Relaxed point defects in Zn2In2O5 (R3m)

Each is one defect in a periodic cell, named by the atoms that it adds and removes. Nearby atoms may have rearranged, and its site needn't be the most stable one. Unless it was free, the lattice is the bulk crystal's, which may come from another functional.

One interstitial He atom (HeIn14O35Zn14), relaxed in r2SCAN with the lattice free:
64
Lattice="-8.5907 -2.9759 0 6.8725 -5.9518 0 -20.6176 3.9679 11.3658" pbc="T T T"
Zn 3.434 -5.964 0.009
Zn -5.127 -2.972 0.009
Zn -1.719 -2.955 0.009
Zn 0.007 -5.954 0.059
Zn -3.422 -5.945 0.059
Zn -8.587 -2.968 0.059
O -1.71 -6.939 0.54
O 1.761 -6.968 0.596
O -6.818 -3.982 0.559
O 3.406 -3.995 0.559
O -3.421 -3.919 0.596
O 0.001 -3.914 0.559
O -1.752 -1.004 0.596
O -3.425 -5.945 2.56
O -8.586 -2.97 2.56
O -6.864 0.001 2.56
In -5.145 -6.934 2.72
In -6.87 -3.965 2.72
In 0.012 -3.968 2.72
In -8.582 -0.988 2.749
O -6.864 -5.948 2.825
In -10.304 -3.962 2.761
In -3.425 -3.961 2.761
In -5.146 -0.992 2.761
O -12.022 -2.962 2.938
O -5.152 -2.979 2.938
O -1.7 -2.973 2.938
O -6.934 -3.969 4.912
O -3.422 -4.004 4.938
O -13.775 -3.949 4.938
O -10.269 -3.938 4.938
O -15.415 -1.045 4.912
O -8.582 -0.988 4.898
O -11.989 -0.924 4.912
Zn -10.23 -5.988 5.41
Zn -5.217 -3.012 5.41
Zn -12.019 -2.89 5.41
Zn -13.737 0.004 5.447
Zn -15.448 -2.985 5.479
Zn -8.598 -2.971 5.479
Zn -10.293 0.017 5.479
He -12.019 -4.956 6.344
O -18.885 -2.977 7.421
O -15.463 -2.975 7.421
O -8.581 -2.963 7.421
O -12.026 -2.918 7.391
O -20.653 -0.029 7.391
O -17.123 -0.017 7.391
O -13.737 0.004 7.412
In -17.173 -3.964 8.427
In -13.744 -3.96 8.398
In -22.327 -0.994 8.433
In -18.891 -0.996 8.398
In -15.449 -0.984 8.433
In -12.025 -0.985 8.433
In -17.166 1.993 8.398
O -18.889 -4.96 9.438
O -17.178 -1.979 9.438
O -22.325 1 9.438
O -18.891 0.996 9.395
O -20.593 -1.98 9.465
O -13.746 -1.994 9.465
O -15.463 1.011 9.465
Zn -18.891 0.996 11.351

One interstitial Cl atom (ClIn18O45Zn18, charge -1), loosely relaxed in r2SCAN:
82
Lattice="-10.2988 0 0 -5.1494 8.919 0 -1.7165 -0.991 -11.3694" pbc="T T T"
Zn -15.437 4.978 -11.35
O -8.47 0.779 -11.248
Zn -3.406 1.957 -11.234
Cl -10.103 5.711 -11.021
O -11.774 1.145 -10.766
O -5.273 1.068 -10.768
O -6.677 3.849 -10.765
O -13.781 3.966 -10.821
O -15.569 6.964 -10.802
O -12.521 6.976 -10.712
O -8.43 7.964 -10.563
O -9.366 3.062 -10.33
In -8.697 1.16 -9.256
O -3.467 1.928 -8.934
O -11.929 4.877 -8.834
In -8.607 7.074 -8.689
In -11.988 1.006 -8.614
In -5.251 0.992 -8.616
In -13.696 3.927 -8.627
In -6.854 3.959 -8.611
O -5.109 4.991 -8.65
In -12.194 6.917 -8.633
In -15.392 7.013 -8.64
O -10.456 7.905 -8.59
In -10.185 3.904 -8.548
O -8.516 5.079 -8.449
O -8.626 -0.682 -8.314
O -7.053 1.935 -8.323
O -6.818 7.947 -8.266
O -10.209 1.861 -8.066
O -5.147 1.004 -6.472
O -13.714 3.922 -6.492
O -12.079 6.861 -6.472
O -8.651 7.017 -6.463
O -12.146 1.032 -6.414
O -10.309 4.045 -6.409
O -6.843 4.007 -6.432
O -15.447 6.897 -6.442
Zn -10.355 1.983 -5.979
Zn -6.92 1.991 -6.039
Zn -5.122 4.973 -5.975
Zn -8.584 5.063 -6.008
Zn -13.785 7.948 -6.027
Zn -10.356 7.914 -5.984
Zn -6.904 7.945 -5.988
Zn -3.482 1.968 -5.875
Zn -12.025 4.927 -5.914
O -8.611 0.997 -5.769
O -6.743 2.031 -4.062
O -10.459 2.053 -4.001
O -12.048 4.907 -3.967
O -5.085 4.949 -4.031
O -8.61 5.01 -4.029
O -13.774 7.76 -4.046
O -10.306 7.91 -4.023
O -6.901 7.906 -3.986
O -3.436 1.984 -3.94
In -8.602 0.974 -3.44
In -6.852 3.968 -3.183
In -12.05 6.911 -3.08
In -5.174 0.984 -3.019
In -1.735 0.986 -2.965
In -10.328 3.959 -2.989
In -8.602 6.932 -2.982
In -5.149 6.918 -3.017
In -3.425 3.955 -2.932
O -6.959 -0.017 -2.176
O -8.57 2.978 -2.154
O -10.26 0.022 -2.049
O -5.159 3.009 -2.027
O -6.802 5.838 -2.008
O -10.351 5.939 -1.969
O -3.49 0.005 -1.935
O -13.733 5.941 -1.919
O -12.028 2.942 -1.831
Zn -8.48 2.829 -0.281
Zn -12.244 8.81 -0.275
Zn -6.666 5.291 -0.181
Zn -10.211 0.194 -0.126
Zn -5.094 2.922 -0.142
Zn -10.681 6.167 -0.07
Zn -3.329 0.195 -0.01

One interstitial Cl atom (ClIn18O45Zn18, charge +1), loosely relaxed in r2SCAN:
82
Lattice="-10.2988 0 0 -5.1494 8.919 0 -1.7165 -0.991 -11.3694" pbc="T T T"
Zn -8.507 4.919 -11.305
Zn -5.146 4.932 -11.285
Zn -6.844 1.975 -11.246
O -12 0.981 -10.764
O -5.013 1.029 -10.794
O -13.69 3.827 -10.82
O -10.218 3.835 -10.801
O -6.839 3.942 -10.829
O -8.434 6.938 -10.8
O -15.554 7.011 -10.75
O -8.691 1.045 -10.739
O -12.766 7.383 -10.269
O -5.084 4.943 -8.961
O -6.827 1.935 -8.911
O -11.972 5.049 -8.929
O -10.361 7.843 -8.91
O -8.533 4.927 -8.78
In -5.121 0.921 -8.611
In -12.008 0.977 -8.616
In -8.562 0.978 -8.588
In -6.797 3.931 -8.626
In -13.66 3.967 -8.635
In -10.287 3.974 -8.625
In -15.436 6.918 -8.602
In -8.594 6.92 -8.616
O -10.295 1.983 -8.353
O -6.871 7.912 -8.353
O -3.431 1.979 -8.328
In -12.028 6.94 -8.232
O -13.788 7.95 -8.05
O -5.196 0.913 -6.458
O -6.814 3.947 -6.495
O -13.704 4.049 -6.48
O -10.305 4.052 -6.467
O -12.011 0.974 -6.377
O -8.511 1.089 -6.392
O -15.509 6.81 -6.407
O -8.661 6.908 -6.45
O -11.946 6.904 -6.181
Zn -10.288 1.998 -6.031
Zn -3.419 1.98 -5.976
Zn -6.872 7.891 -5.978
Zn -6.829 1.992 -5.886
Zn -8.566 4.956 -5.918
Zn -13.832 7.955 -5.904
Zn -12.01 4.911 -5.827
Zn -5.13 4.928 -5.838
Zn -10.253 7.939 -5.776
O -10.256 1.982 -4.063
O -3.447 1.999 -4.016
O -8.498 4.914 -3.989
O -13.724 7.891 -3.974
O -6.825 7.864 -4.012
O -6.791 1.988 -3.95
O -12.017 4.925 -3.909
O -5.104 4.908 -3.895
O -10.254 7.917 -3.843
In -8.562 0.98 -3.075
In -1.671 0.977 -3.134
In -10.254 3.915 -3.046
In -8.501 6.892 -2.974
In -5.093 0.998 -2.918
In -6.816 3.934 -2.907
In -3.407 3.927 -2.896
In -11.998 6.905 -2.934
In -5.119 6.915 -2.939
O -10.267 0.014 -1.997
O -6.899 0.009 -1.953
O -3.281 0.023 -1.995
O -11.96 2.908 -1.992
O -8.565 2.925 -1.972
O -10.219 5.821 -1.984
O -6.838 5.925 -1.897
O -13.679 5.956 -1.875
O -5.108 2.912 -1.841
Zn -10.282 0.023 -0.064
Zn -7.337 0.271 -0.12
Zn -2.908 0.252 -0.1
Zn -11.963 2.938 -0.067
Zn -10.242 5.398 -0.084
Zn -8.593 2.942 -0.045
Cl -10.031 7.791 -0.042

One interstitial Cl atom (ClIn18O45Zn18, atomic moments summing to 0.9 μB), loosely relaxed in r2SCAN:
82
Lattice="-10.2988 0 0 -5.1494 8.919 0 -1.7165 -0.991 -11.3694" pbc="T T T"
Zn -4.987 -0.888 -11.266
Zn -8.724 -0.805 -11.31
Zn -6.746 2.12 -11.231
O -12.201 0.782 -11.145
Cl -10.196 4.707 -11.064
O -13.817 3.984 -10.911
O -5.028 1.117 -10.792
O -6.747 4.1 -10.764
O -12.268 7.072 -10.772
O -15.487 6.975 -10.746
O -8.332 7.032 -10.748
O -8.97 1.053 -10.623
O -11.577 2.887 -9.818
In -11.975 0.974 -9.084
O -10.239 7.93 -9.061
O -6.88 1.981 -9.025
In -13.516 3.813 -8.774
In -5.129 0.998 -8.591
In -6.788 3.981 -8.583
O -4.973 4.892 -8.577
In -15.455 6.915 -8.576
In -8.542 6.894 -8.611
In -12.002 7.005 -8.644
In -8.632 1.068 -8.51
O -8.622 4.851 -8.488
In -10.37 3.802 -8.386
O -13.754 7.976 -8.336
O -3.326 1.827 -8.202
O -11.992 5.054 -8.233
O -6.853 8.039 -8.227
O -10.461 1.712 -7.816
O -5.21 0.968 -6.459
O -8.635 6.94 -6.46
O -13.701 3.93 -6.448
O -6.814 3.94 -6.442
O -15.435 6.893 -6.372
O -11.9 7.061 -6.449
O -8.405 1.07 -6.344
O -10.241 3.966 -6.259
Zn -3.422 2.009 -5.957
Zn -5.055 4.905 -5.978
Zn -12.033 5.021 -6.017
Zn -6.862 7.92 -5.974
Zn -13.653 7.954 -6.026
Zn -10.251 1.919 -5.889
Zn -8.544 4.971 -5.902
Zn -6.774 2.022 -5.791
Zn -10.258 7.964 -5.834
O -1.715 0.984 -5.687
O -12.036 5.033 -4.052
O -13.682 7.986 -4.065
O -10.172 2.063 -3.996
O -5.13 4.916 -4.007
O -6.933 7.853 -4.001
O -3.58 2.021 -3.939
O -6.819 2.052 -3.862
O -8.538 5.028 -3.936
O -10.268 8.029 -3.898
In -1.738 1.01 -3.252
In -5.104 6.953 -3.186
In -10.301 4.055 -3.078
In -12.03 7 -3.066
In -8.545 1.04 -2.985
In -3.432 4.006 -3.018
In -6.841 4.012 -2.899
In -8.576 6.979 -2.892
In -5.137 1.035 -2.805
O -10.301 -0.002 -2.158
O -12 3.003 -2.126
O -13.727 6.014 -1.993
O -10.383 6.009 -2.009
O -6.72 6.017 -2.026
O -6.917 0.051 -1.888
O -8.616 3.071 -1.928
O -3.378 0.018 -1.844
O -5.162 3.026 -1.787
Zn -12.032 3.007 -0.202
Zn -6.338 6.263 -0.181
Zn -15.355 8.845 -0.249
Zn -10.729 6.262 -0.137
Zn -8.833 2.984 -0.034
Zn -13.698 6.043 -0.05

F in place of one O atom (FIn18O44Zn18, charge +1), relaxed in r2SCAN:
81
Lattice="-10.2988 0 0 -5.1494 8.919 0 -1.7165 -0.991 -11.3694" pbc="T T T"
Zn -11.877 -0.902 -11.364
Zn -5.293 -0.884 -11.334
Zn -8.575 4.79 -11.33
Zn -12.056 4.945 -11.252
F -8.577 6.95 -11.106
O -8.583 0.993 -10.787
O -12.016 1.072 -10.815
O -5.161 1.07 -10.791
O -13.804 3.937 -10.765
O -10.288 3.881 -10.821
O -6.815 3.924 -10.789
O -15.389 6.908 -10.815
O -12.085 7.002 -10.82
O -6.98 7.873 -9.06
O -8.581 5.105 -9.027
O -10.176 7.871 -9.022
O -12.003 4.97 -8.93
In -12.022 0.96 -8.66
In -10.26 3.992 -8.652
In -15.488 6.961 -8.663
In -8.59 0.989 -8.646
In -5.15 0.959 -8.638
In -13.731 3.979 -8.601
In -6.907 3.992 -8.635
In -11.976 6.968 -8.649
O -10.316 1.996 -8.405
O -6.862 1.993 -8.433
O -3.435 1.979 -8.408
O -5.168 4.97 -8.394
O -13.736 7.911 -8.389
In -8.568 6.953 -8.239
O -12.023 0.905 -6.474
O -5.155 0.908 -6.463
O -6.961 4.024 -6.462
O -10.271 4.063 -6.499
O -11.926 6.925 -6.497
O -15.545 6.993 -6.474
O -8.589 0.999 -6.427
O -13.67 4.012 -6.431
O -8.583 6.956 -6.214
Zn -10.303 1.977 -5.988
Zn -6.882 1.99 -5.989
Zn -3.425 1.971 -5.982
Zn -5.175 4.997 -5.983
Zn -13.764 7.945 -5.987
Zn -11.987 4.98 -5.894
Zn -8.602 4.921 -5.782
Zn -10.367 7.96 -5.782
Zn -6.816 7.972 -5.765
O -10.321 2.009 -4.021
O -6.839 2.006 -4.029
O -3.425 1.981 -4.014
O -11.984 4.979 -3.95
O -5.155 4.974 -4.016
O -13.728 7.904 -4.023
O -8.594 4.985 -3.872
O -10.287 7.915 -3.874
O -6.869 7.934 -3.85
In -8.579 0.997 -3.063
In -5.146 1.014 -2.981
In -6.849 3.964 -2.982
In -3.432 3.969 -3.03
In -1.705 1.014 -2.935
In -10.299 3.965 -2.921
In -12.019 6.942 -2.922
In -5.13 6.943 -2.935
In -8.581 6.944 -2.829
O -6.889 0.035 -1.978
O -8.564 2.938 -1.978
O -5.138 2.983 -1.957
O -10.249 0.03 -1.928
O -3.437 0.05 -1.894
O -12.025 2.983 -1.942
O -13.733 5.935 -1.943
O -6.827 5.921 -1.892
O -10.313 5.94 -1.839
Zn -6.878 0.014 -0.052
Zn -8.582 2.967 -0.052
Zn -5.141 2.984 -0.021
Zn -1.741 3.016 -0.004
Zn -3.429 5.918 -0.004

F in place of one O atom (FIn18O44Zn18, charge -1), loosely relaxed in r2SCAN:
81
Lattice="-10.2988 0 0 -5.1494 8.919 0 -1.7165 -0.991 -11.3694" pbc="T T T"
Zn -6.889 1.962 -11.36
Zn -5.121 -0.978 -11.343
Zn -8.565 4.981 -11.275
Zn -12.025 4.927 -11.25
O -8.534 7.003 -10.884
O -12.168 1.04 -10.844
O -8.569 0.998 -10.834
O -5.178 0.996 -10.788
O -13.816 3.914 -10.803
O -10.262 3.886 -10.8
O -6.85 3.916 -10.795
O -15.478 6.783 -10.848
O -12.029 7.024 -10.803
F -10.427 -0.064 -9.593
O -12.014 4.953 -8.954
O -8.567 5.123 -8.863
In -12.091 0.837 -8.64
In -8.721 0.911 -8.639
In -5.198 0.944 -8.624
O -6.96 1.923 -8.617
In -6.931 3.94 -8.625
In -13.738 3.964 -8.637
In -10.25 4.023 -8.61
In -15.624 6.949 -8.648
In -11.941 6.948 -8.628
In -8.218 7.138 -8.635
O -10.137 7.851 -8.625
O -3.469 1.968 -8.394
O -5.183 4.931 -8.375
O -10.426 2.048 -8.28
O -13.74 7.783 -8.313
O -6.964 3.934 -6.452
O -12.074 0.873 -6.445
O -5.221 0.948 -6.437
O -8.609 0.972 -6.432
O -13.68 3.997 -6.442
O -10.289 4.078 -6.446
O -11.943 6.892 -6.446
O -8.561 6.925 -6.412
O -15.566 6.954 -6.446
Zn -10.345 1.989 -6.044
Zn -3.466 1.959 -6.025
Zn -5.197 4.955 -6.017
Zn -13.749 7.881 -6.041
Zn -6.929 1.948 -5.94
Zn -12.002 4.971 -5.898
Zn -8.596 4.996 -5.87
Zn -10.271 7.89 -5.913
Zn -6.914 7.895 -5.834
O -10.337 1.999 -4.053
O -6.878 1.981 -3.978
O -3.463 1.963 -4.041
O -5.192 4.937 -4.034
O -12.004 4.958 -3.95
O -13.738 7.889 -4.044
O -8.599 4.963 -3.913
O -10.297 7.899 -3.943
O -6.896 7.902 -3.899
In -8.604 0.973 -3.063
In -3.464 3.943 -3.05
In -5.166 0.978 -2.98
In -1.733 0.994 -3.012
In -10.314 3.949 -2.951
In -12.029 6.93 -2.961
In -5.156 6.915 -2.993
In -6.878 3.956 -2.945
In -8.599 6.922 -2.869
O -10.271 0.014 -2.005
O -6.905 -0.014 -1.957
O -8.616 2.927 -1.953
O -12.06 2.954 -1.992
O -5.148 2.962 -1.957
O -13.76 5.906 -1.994
O -3.45 0.027 -1.934
O -10.321 5.93 -1.853
O -6.848 5.918 -1.895
Zn -10.291 0.015 -0.074
Zn -8.629 2.94 -0.001
Zn -1.809 2.977 -0.045
Zn -3.475 5.869 -0.047
Zn -12.054 8.903 -0.002

F in place of one O atom (FIn18O44Zn18, atomic moments summing to 0.7 μB), loosely relaxed in r2SCAN:
81
Lattice="-10.2988 0 0 -5.1494 8.919 0 -1.7165 -0.991 -11.3694" pbc="T T T"
Zn -11.998 4.97 -11.318
Zn -8.584 -0.966 -11.245
F -3.427 -0.847 -11.169
Zn -3.422 1.996 -11.246
Zn -5.163 4.97 -11.236
O -13.723 3.991 -10.853
O -5.33 1.043 -10.779
O -15.507 6.998 -10.774
O -11.954 6.994 -10.814
O -8.587 1.049 -10.723
O -11.84 1.092 -10.728
O -10.235 3.923 -10.735
O -6.962 3.92 -10.73
In -8.57 6.74 -9.493
O -3.445 1.94 -8.959
O -12.001 4.956 -8.909
O -5.171 4.951 -8.9
O -13.727 7.875 -8.852
In -12.044 0.894 -8.586
In -5.132 0.868 -8.631
In -8.594 0.963 -8.567
In -13.728 3.947 -8.647
In -10.272 3.984 -8.554
In -11.934 6.947 -8.611
In -15.522 6.951 -8.58
In -6.905 3.969 -8.55
O -10.058 7.755 -8.495
O -7.1 7.772 -8.479
O -10.329 1.971 -8.323
O -6.839 1.951 -8.349
O -8.583 5.101 -8.203
O -5.085 0.948 -6.467
O -13.728 3.95 -6.514
O -15.419 6.916 -6.456
O -12.047 6.907 -6.477
O -8.591 0.903 -6.397
O -12.083 0.962 -6.44
O -10.392 3.994 -6.401
O -6.795 3.972 -6.397
Zn -6.832 1.942 -6.003
Zn -10.341 1.984 -5.961
Zn -8.606 4.986 -5.967
Zn -3.439 1.963 -5.896
Zn -5.127 4.951 -5.889
Zn -13.72 7.892 -5.854
Zn -10.287 7.893 -5.926
Zn -6.904 7.904 -5.917
Zn -12.04 4.966 -5.836
O -8.592 6.943 -5.748
O -10.306 2.003 -3.994
O -6.858 1.965 -4.033
O -3.434 2.034 -3.965
O -8.595 4.824 -3.977
O -5.108 4.958 -3.955
O -10.465 7.959 -3.954
O -12.044 4.952 -3.893
O -13.694 7.885 -3.922
O -6.741 7.974 -3.943
In -8.605 6.929 -3.285
In -8.554 0.995 -3.037
In -5.187 0.991 -3.017
In -1.699 1.002 -2.965
In -6.864 3.947 -3.041
In -10.298 3.95 -2.918
In -3.425 3.96 -2.885
In -5.123 6.937 -2.929
In -12.014 6.934 -2.831
O -3.463 -0.018 -2.087
O -10.229 0.041 -1.984
O -6.884 5.952 -1.995
O -8.548 2.941 -1.934
O -5.185 2.97 -1.942
O -10.243 5.944 -1.927
O -6.881 0.042 -1.847
O -12.005 2.922 -1.849
O -13.765 5.938 -1.834
Zn -9.91 0.331 -0.154
Zn -3.784 0.268 -0.244
Zn -6.889 5.655 -0.136
Zn -8.499 3.01 -0.003
Zn -5.236 3.001 0.001

F in place of one O atom (FIn18O44Zn18, charge +1), relaxed in HSE06:
81
Lattice="-10.2988 0 0 -5.1494 8.919 0 -1.7165 -0.991 -11.3694" pbc="T T T"
Zn -11.874 -0.898 -11.356
Zn -5.293 -0.885 -11.344
Zn -8.571 4.793 -11.344
Zn -12.037 4.953 -11.286
F -8.576 6.95 -11.065
O -8.585 1.001 -10.776
O -12.011 1.053 -10.804
O -5.161 1.056 -10.793
O -13.776 3.95 -10.773
O -10.297 3.91 -10.812
O -6.822 3.939 -10.794
O -15.397 6.926 -10.8
O -12.071 6.984 -10.809
O -8.577 5.072 -8.959
O -10.196 7.883 -8.958
O -6.954 7.884 -8.975
O -12.002 4.97 -8.835
In -12.02 0.967 -8.65
In -8.588 0.993 -8.627
In -5.147 0.967 -8.639
In -13.725 3.975 -8.612
In -10.268 3.99 -8.647
In -6.889 3.986 -8.642
In -15.475 6.956 -8.649
In -11.981 6.961 -8.647
O -10.311 1.995 -8.479
O -6.86 1.99 -8.51
O -3.433 1.98 -8.49
O -5.157 4.966 -8.474
O -13.729 7.92 -8.463
In -8.572 6.946 -8.276
O -12.022 0.927 -6.482
O -5.152 0.925 -6.478
O -10.272 4.037 -6.5
O -6.933 4.005 -6.481
O -11.941 6.939 -6.5
O -15.517 6.986 -6.483
O -8.585 1.003 -6.441
O -13.688 3.999 -6.445
O -8.576 6.944 -6.256
Zn -10.303 1.978 -5.964
Zn -6.881 1.983 -5.964
Zn -3.424 1.974 -5.959
Zn -5.162 4.981 -5.964
Zn -13.742 7.946 -5.968
Zn -11.997 4.979 -5.89
Zn -8.592 4.897 -5.804
Zn -10.35 7.959 -5.805
Zn -6.81 7.975 -5.785
O -10.321 2.002 -3.991
O -6.855 2 -3.997
O -3.435 1.982 -3.987
O -12.002 4.975 -3.95
O -5.161 4.97 -3.99
O -13.735 7.916 -3.993
O -8.595 4.97 -3.891
O -10.3 7.927 -3.891
O -6.871 7.939 -3.87
In -8.586 0.998 -3.023
In -5.154 1.012 -2.968
In -6.86 3.965 -2.969
In -3.442 3.97 -3.009
In -1.717 1.012 -2.932
In -10.305 3.968 -2.927
In -12.023 6.945 -2.929
In -8.59 6.943 -2.867
In -5.141 6.941 -2.937
O -6.887 0.026 -1.965
O -8.578 2.953 -1.964
O -5.149 2.983 -1.956
O -13.74 5.945 -1.95
O -10.269 0.025 -1.929
O -3.446 0.036 -1.909
O -12.029 2.982 -1.948
O -10.312 5.947 -1.883
O -6.849 5.93 -1.911
Zn -6.869 0.02 -0.023
Zn -12.03 3.01 -0.006
Zn -8.58 2.977 -0.022
Zn -5.148 2.986 -0.009
Zn -13.712 5.934 -0.009

F in place of one O atom (FIn18O44Zn18, atomic moments summing to 0.6 μB), relaxed in HSE06:
81
Lattice="-10.2988 0 0 -5.1494 8.919 0 -1.7165 -0.991 -11.3694" pbc="T T T"
Zn -11.864 -0.894 -11.365
Zn -5.303 -0.88 -11.346
Zn -8.573 4.782 -11.346
Zn -12.04 4.952 -11.278
F -8.576 6.947 -11.074
O -8.581 0.998 -10.791
O -12.009 1.057 -10.816
O -5.158 1.06 -10.803
O -13.777 3.949 -10.778
O -10.299 3.905 -10.823
O -6.819 3.936 -10.803
O -15.395 6.922 -10.815
O -12.074 6.98 -10.823
O -8.582 5.079 -8.979
O -10.196 7.88 -8.981
O -6.962 7.882 -9.004
O -12.006 4.97 -8.851
In -12.022 0.962 -8.656
In -15.483 6.961 -8.656
In -8.591 0.993 -8.644
In -5.151 0.96 -8.642
In -13.731 3.974 -8.613
In -10.268 3.992 -8.649
In -6.899 3.991 -8.642
In -11.981 6.965 -8.649
O -10.316 1.996 -8.467
O -6.861 1.995 -8.496
O -3.437 1.978 -8.473
O -5.163 4.969 -8.456
O -13.734 7.917 -8.451
In -8.576 6.95 -8.268
O -12.023 0.924 -6.475
O -5.154 0.926 -6.469
O -10.277 4.036 -6.493
O -6.936 4.007 -6.468
O -11.947 6.934 -6.493
O -15.522 6.984 -6.474
O -8.589 1 -6.438
O -13.69 3.997 -6.442
O -8.58 6.948 -6.237
Zn -10.307 1.98 -5.977
Zn -6.881 1.986 -5.98
Zn -3.429 1.973 -5.972
Zn -5.167 4.983 -5.975
Zn -13.749 7.941 -5.98
Zn -12 4.976 -5.9
Zn -8.596 4.91 -5.804
Zn -10.354 7.957 -5.805
Zn -6.821 7.967 -5.786
O -10.319 2.006 -3.999
O -6.85 2.003 -4.01
O -3.43 1.983 -3.995
O -11.994 4.978 -3.95
O -5.156 4.975 -3.998
O -13.731 7.916 -4.002
O -8.592 4.976 -3.885
O -10.294 7.926 -3.886
O -6.868 7.939 -3.862
In -8.581 1.001 -3.042
In -5.151 1.014 -2.982
In -6.855 3.965 -2.983
In -3.435 3.972 -3.019
In -1.712 1.014 -2.939
In -10.302 3.969 -2.929
In -12.02 6.946 -2.931
In -8.584 6.945 -2.859
In -5.136 6.943 -2.941
O -6.886 0.032 -1.977
O -8.57 2.949 -1.976
O -12.026 2.983 -1.955
O -5.145 2.984 -1.967
O -13.735 5.943 -1.958
O -10.26 0.028 -1.935
O -3.443 0.042 -1.91
O -10.311 5.946 -1.88
O -6.84 5.927 -1.911
Zn -6.871 0.017 -0.035
Zn -12.028 3.009 -0.007
Zn -8.579 2.974 -0.034
Zn -5.144 2.987 -0.018
Zn -13.717 5.933 -0.01

F in place of one O atom (FIn18O44Zn18, charge -1), relaxed in HSE06:
81
Lattice="-10.2988 0 0 -5.1494 8.919 0 -1.7165 -0.991 -11.3694" pbc="T T T"
Zn -6.962 2.039 -11.365
Zn -8.583 -0.975 -11.3
Zn -3.426 1.939 -11.254
Zn -11.982 4.941 -11.348
Zn -5.171 4.942 -11.254
F -3.431 -0.551 -11.192
O -5.366 1.062 -10.762
O -13.719 3.971 -10.836
O -15.458 6.987 -10.772
O -11.997 6.978 -10.809
O -8.585 1.01 -10.732
O -11.814 1.1 -10.726
O -10.255 3.923 -10.743
O -6.935 3.925 -10.735
In -8.582 6.714 -9.615
O -3.442 1.928 -8.892
O -11.997 4.945 -8.787
O -5.162 4.95 -8.811
In -13.727 3.935 -8.657
O -13.726 7.872 -8.699
In -12.03 0.886 -8.601
In -5.143 0.87 -8.632
In -8.585 0.966 -8.582
In -10.241 3.989 -8.568
In -6.921 3.989 -8.565
In -11.923 6.944 -8.622
In -15.534 6.953 -8.592
O -7.102 7.774 -8.553
O -10.059 7.764 -8.544
O -10.317 1.971 -8.371
O -6.846 1.968 -8.382
O -8.58 5.097 -8.141
O -12.07 0.953 -6.453
O -5.092 0.951 -6.472
O -13.729 3.938 -6.512
O -15.442 6.92 -6.457
O -12.023 6.905 -6.477
O -8.585 0.925 -6.401
O -10.385 3.954 -6.395
O -6.775 3.956 -6.399
Zn -10.33 1.969 -5.954
Zn -6.836 1.96 -5.996
Zn -8.59 4.98 -5.972
Zn -3.435 1.964 -5.894
Zn -12.029 4.941 -5.871
Zn -5.123 4.943 -5.888
Zn -13.716 7.89 -5.897
Zn -10.277 7.891 -5.939
Zn -6.895 7.906 -5.906
O -8.582 6.947 -5.707
O -10.319 1.982 -3.972
O -6.863 1.965 -4.012
O -3.432 2.015 -3.954
O -8.597 4.818 -3.966
O -10.459 7.96 -3.953
O -12.052 4.937 -3.912
O -5.109 4.951 -3.944
O -13.712 7.88 -3.945
O -6.746 7.98 -3.915
In -8.604 6.922 -3.297
In -8.564 0.987 -3.036
In -5.188 0.987 -3.014
In -6.872 3.946 -3.01
In -1.705 0.988 -2.929
In -10.301 3.941 -2.936
In -3.432 3.952 -2.9
In -12.024 6.924 -2.879
In -5.131 6.927 -2.926
O -3.483 -0.019 -2.065
O -10.219 0.021 -1.971
O -5.184 2.961 -1.951
O -10.267 5.936 -1.957
O -6.879 5.926 -1.996
O -6.894 0.028 -1.892
O -12.013 2.931 -1.869
O -8.56 2.93 -1.945
O -13.752 5.934 -1.861
Zn -3.755 0.241 -0.195
Zn -9.949 0.288 -0.113
Zn -6.893 5.876 -0.076
Zn -8.493 3.03 -0.003

N in place of one O atom (In18NO44Zn18, charge -1), loosely relaxed in r2SCAN:
81
Lattice="-10.2988 0 0 -5.1494 8.919 0 -1.7165 -0.991 -11.3694" pbc="T T T"
Zn -6.856 1.989 -11.299
Zn -12.006 4.96 -11.29
Zn -6.851 7.937 -11.253
O -8.791 6.818 -10.855
O -8.636 0.958 -10.817
O -5.084 0.955 -10.811
O -12.008 1.229 -10.845
O -13.806 3.919 -10.819
O -10.22 3.92 -10.804
O -6.861 4.04 -10.813
O -15.234 6.825 -10.842
O -12.013 7.027 -10.804
N -6.865 7.923 -9.216
O -6.861 1.985 -8.96
O -12.014 4.952 -9
In -12.015 0.936 -8.667
In -13.733 3.96 -8.663
In -15.489 6.963 -8.665
In -8.542 6.961 -8.678
In -8.586 0.987 -8.646
In -5.142 0.977 -8.643
In -10.302 3.957 -8.642
In -6.872 3.979 -8.646
In -12.02 6.933 -8.642
O -10.308 1.975 -8.383
O -3.424 1.979 -8.377
O -8.596 4.966 -8.373
O -5.144 4.962 -8.375
O -13.737 7.922 -8.372
O -10.297 7.91 -8.366
O -8.53 1.027 -6.451
O -5.205 1.02 -6.453
O -6.873 3.91 -6.455
O -13.67 4.001 -6.467
O -12.014 0.942 -6.429
O -10.355 3.989 -6.448
O -12.024 6.878 -6.447
O -15.492 6.966 -6.427
O -8.535 6.967 -6.427
Zn -10.307 1.976 -5.987
Zn -3.42 1.985 -6.011
Zn -8.59 4.971 -5.99
Zn -5.142 4.969 -6.011
Zn -13.745 7.931 -5.987
Zn -10.291 7.92 -5.989
Zn -6.867 1.989 -5.898
Zn -12.014 4.959 -5.894
Zn -6.866 7.932 -5.9
O -10.293 1.958 -3.997
O -6.856 1.987 -3.951
O -3.444 1.99 -4.025
O -5.146 4.939 -4.025
O -8.6 4.959 -4.007
O -13.747 7.943 -3.998
O -10.302 7.909 -4.007
O -11.996 4.964 -3.947
O -6.843 7.94 -3.934
In -8.593 0.981 -2.966
In -5.139 1 -3.007
In -1.708 0.994 -2.98
In -10.288 3.963 -2.982
In -6.85 3.964 -3.006
In -3.449 3.95 -3.005
In -12.007 6.941 -2.982
In -8.593 6.928 -2.99
In -5.139 6.937 -2.981
O -6.848 -0.001 -1.989
O -3.448 0.012 -1.995
O -12.026 2.963 -1.992
O -8.57 2.979 -1.989
O -13.739 5.932 -1.992
O -6.858 5.919 -1.995
O -5.135 2.975 -1.901
O -10.284 5.948 -1.887
O -10.284 0 -1.839
Zn -3.453 -0.003 -0.05
Zn -6.843 0.003 -0.045
Zn -12.012 2.985 -0.047
Zn -8.57 2.992 -0.044
Zn -13.716 5.946 -0.048
Zn -6.879 5.933 -0.05
